Relaxed crystal structures

Ac2Ni2Hg (Cmmm), relaxed in r2SCAN+rVV10:
{"group": "Cmmm", "cell": {"a": 4.09, "b": 14.967, "c": 4.018}, "sites": [["Ac", "4i", 0, 0.1339, 0], ["Ni", "4j", 0, 0.2912, 0.5], ["Hg", "2c", 0.5, 0, 0.5]]}

La2Pd2Cd (P4/mbm), relaxed in r2SCAN+rVV10:
{"group": "P4/mbm", "cell": {"a": 7.824, "c": 3.97}, "sites": [["La", "4h", 0.1754, 0.6754, 0.5], ["Pd", "4g", 0.3721, 0.8721, 0], ["Cd", "2a", 0, 0, 0]]}

Yb2Pd2Cd (P4/mbm), relaxed in r2SCAN+rVV10:
{"group": "P4/mbm", "cell": {"a": 7.493, "c": 3.796}, "sites": [["Yb", "4h", 0.1684, 0.6684, 0.5], ["Pd", "4g", 0.368, 0.868, 0], ["Cd", "2a", 0, 0, 0]]}

Ca2Pd2Cd (P4/mbm), no spin, relaxed in r2SCAN+rVV10:
{"group": "P4/mbm", "cell": {"a": 7.416, "c": 4.012}, "sites": [["Ca", "4h", 0.1692, 0.6692, 0.5], ["Pd", "4g", 0.3676, 0.8676, 0], ["Cd", "2a", 0, 0, 0]]}

Ac2Pd2Hg (Cmmm), relaxed in r2SCAN+rVV10:
{"group": "Cmmm", "cell": {"a": 4.316, "b": 15.226, "c": 4.064}, "sites": [["Ac", "4i", 0, 0.1314, 0], ["Pd", "4j", 0, 0.3084, 0.5], ["Hg", "2c", 0.5, 0, 0.5]]}

Ac2Pd2Hg (Pmmn), relaxed in r2SCAN+rVV10:
{"group": "Pmmn", "origin": 2, "cell": {"a": 4.381, "b": 4.134, "c": 14.843}, "sites": [["Hg", "2a", 0.25, 0.25, 0.0497], ["Ac", "2a", 0.25, 0.25, 0.8268], ["Pd", "2a", 0.25, 0.25, 0.2404], ["Pd", "2b", 0.25, 0.75, 0.6333], ["Ac", "2b", 0.25, 0.75, 0.4064]]}

Sc2Pt2Hg (P4mm), relaxed in r2SCAN+rVV10:
{"group": "P4mm", "cell": {"a": 3.295, "c": 16.883}, "sites": [["Sc", "1a", 0, 0, 0], ["Sc", "1a", 0, 0, 0.1925], ["Sc", "1a", 0, 0, 0.3846], ["Sc", "1a", 0, 0, 0.5771], ["Pt", "1b", 0.5, 0.5, 0.0959], ["Pt", "1b", 0.5, 0.5, 0.2877], ["Pt", "1b", 0.5, 0.5, 0.4766], ["Pt", "1b", 0.5, 0.5, 0.659], ["Hg", "1a", 0, 0, 0.7664], ["Hg", "1b", 0.5, 0.5, 0.8856]]}

Sc2Pt2Hg (P4mm), relaxed in r2SCAN+rVV10:
{"group": "P4mm", "cell": {"a": 3.287, "c": 34.393}, "sites": [["Sc", "1a", 0, 0, 0], ["Sc", "1a", 0, 0, 0.0941], ["Sc", "1a", 0, 0, 0.188], ["Sc", "1a", 0, 0, 0.2823], ["Sc", "1a", 0, 0, 0.3771], ["Sc", "1a", 0, 0, 0.4721], ["Sc", "1a", 0, 0, 0.567], ["Sc", "1a", 0, 0, 0.6622], ["Pt", "1b", 0.5, 0.5, 0.0466], ["Pt", "1b", 0.5, 0.5, 0.1407], ["Pt", "1b", 0.5, 0.5, 0.2347], ["Pt", "1b", 0.5, 0.5, 0.3293], ["Pt", "1b", 0.5, 0.5, 0.4244], ["Pt", "1b", 0.5, 0.5, 0.5195], ["Pt", "1b", 0.5, 0.5, 0.613], ["Pt", "1b", 0.5, 0.5, 0.7018], ["Hg", "1a", 0, 0, 0.7554], ["Hg", "1b", 0.5, 0.5, 0.8184], ["Hg", "1a", 0, 0, 0.8808], ["Hg", "1b", 0.5, 0.5, 0.9424]]}

Sc2Pt2Hg (Pmmn), relaxed in r2SCAN+rVV10:
{"group": "Pmmn", "origin": 2, "cell": {"a": 3.358, "b": 4.359, "c": 26.399}, "sites": [["Sc", "2a", 0.25, 0.25, 0.0417], ["Sc", "2a", 0.25, 0.25, 0.6632], ["Sc", "2b", 0.25, 0.75, 0.1474], ["Sc", "2b", 0.25, 0.75, 0.769], ["Pt", "2a", 0.25, 0.25, 0.3175], ["Pt", "2a", 0.25, 0.25, 0.9397], ["Pt", "2b", 0.25, 0.75, 0.2503], ["Pt", "2b", 0.25, 0.75, 0.8719], ["Hg", "2a", 0.25, 0.25, 0.4189], ["Hg", "2a", 0.25, 0.25, 0.5338]]}

Sc2Pd2Hg (P4mm), relaxed in r2SCAN+rVV10:
{"group": "P4mm", "cell": {"a": 3.299, "c": 34.214}, "sites": [["Sc", "1a", 0, 0, 0], ["Sc", "1a", 0, 0, 0.0952], ["Sc", "1a", 0, 0, 0.1901], ["Sc", "1a", 0, 0, 0.2852], ["Sc", "1a", 0, 0, 0.3806], ["Sc", "1a", 0, 0, 0.4762], ["Sc", "1a", 0, 0, 0.5715], ["Sc", "1a", 0, 0, 0.6667], ["Pd", "1b", 0.5, 0.5, 0.0479], ["Pd", "1b", 0.5, 0.5, 0.1426], ["Pd", "1b", 0.5, 0.5, 0.2372], ["Pd", "1b", 0.5, 0.5, 0.3325], ["Pd", "1b", 0.5, 0.5, 0.4283], ["Pd", "1b", 0.5, 0.5, 0.5242], ["Pd", "1b", 0.5, 0.5, 0.6188], ["Pd", "1b", 0.5, 0.5, 0.7081], ["Hg", "1a", 0, 0, 0.759], ["Hg", "1b", 0.5, 0.5, 0.8214], ["Hg", "1a", 0, 0, 0.8832], ["Hg", "1b", 0.5, 0.5, 0.9442]]}

Sc2Pt2Hg (Pmma), no spin, relaxed in r2SCAN+rVV10:
{"group": "Pmma", "cell": {"a": 4.574, "b": 3.334, "c": 24.324}, "sites": [["Hg", "2e", 0.25, 0, 0.0798], ["Hg", "2f", 0.25, 0.5, 0.9587], ["Sc", "2e", 0.25, 0, 0.8359], ["Pt", "2f", 0.25, 0.5, 0.1791], ["Sc", "2e", 0.25, 0, 0.265], ["Pt", "2f", 0.25, 0.5, 0.7398], ["Sc", "2e", 0.25, 0, 0.6431], ["Pt", "2f", 0.25, 0.5, 0.3601], ["Sc", "2e", 0.25, 0, 0.4533], ["Pt", "2f", 0.25, 0.5, 0.549]]}

Sc2Pt2Hg (P4mm), relaxed in r2SCAN:
{"group": "P4mm", "cell": {"a": 3.301, "c": 34.758}, "sites": [["Sc", "1a", 0, 0, 0], ["Sc", "1a", 0, 0, 0.0933], ["Sc", "1a", 0, 0, 0.1864], ["Sc", "1a", 0, 0, 0.2799], ["Sc", "1a", 0, 0, 0.3739], ["Sc", "1a", 0, 0, 0.4683], ["Sc", "1a", 0, 0, 0.5625], ["Sc", "1a", 0, 0, 0.657], ["Pt", "1b", 0.5, 0.5, 0.046], ["Pt", "1b", 0.5, 0.5, 0.1394], ["Pt", "1b", 0.5, 0.5, 0.2326], ["Pt", "1b", 0.5, 0.5, 0.3265], ["Pt", "1b", 0.5, 0.5, 0.4209], ["Pt", "1b", 0.5, 0.5, 0.5152], ["Pt", "1b", 0.5, 0.5, 0.608], ["Pt", "1b", 0.5, 0.5, 0.696], ["Hg", "1a", 0, 0, 0.7501], ["Hg", "1b", 0.5, 0.5, 0.8151], ["Hg", "1a", 0, 0, 0.8791], ["Hg", "1b", 0.5, 0.5, 0.9422]]}
